Relaxed crystal structures

Mg2Au3PaO6 (C2/m), relaxed in r2SCAN:
{"group": "C2/m", "cell": {"a": 5.66, "b": 9.804, "c": 6.357, "beta": 107.07}, "sites": [["Pa", "2a", 0, 0, 0], ["Mg", "4g", 0, 0.3334, 0], ["Au", "2d", 0, 0.5, 0.5], ["Au", "4h", 0, 0.1684, 0.5], ["O", "8j", 0.8819, 0.1725, 0.1649], ["O", "4i", 0.3996, 0, 0.1649]]}

Mg2Au3PaO6 (P6322), relaxed in r2SCAN:
{"group": "P6_322", "cell": {"a": 5.66, "c": 12.156}, "sites": [["Pa", "2c", "1/3", "2/3", 0.25], ["Mg", "2b", 0, 0, 0.25], ["Mg", "2d", "1/3", "2/3", 0.75], ["Au", "6g", 0.3313, 0, 0], ["O", "12i", 0.3334, 0.0117, 0.1675]]}

Mg2Au3PaO6 (P63/mcm), relaxed in r2SCAN:
{"group": "P6_3/mcm", "cell": {"a": 5.662, "c": 12.15}, "sites": [["Pa", "2b", 0, 0, 0], ["Mg", "4d", "1/3", "2/3", 0], ["Au", "6g", 0.3373, 0, 0.25], ["O", "12k", 0.345, 0, 0.0824]]}
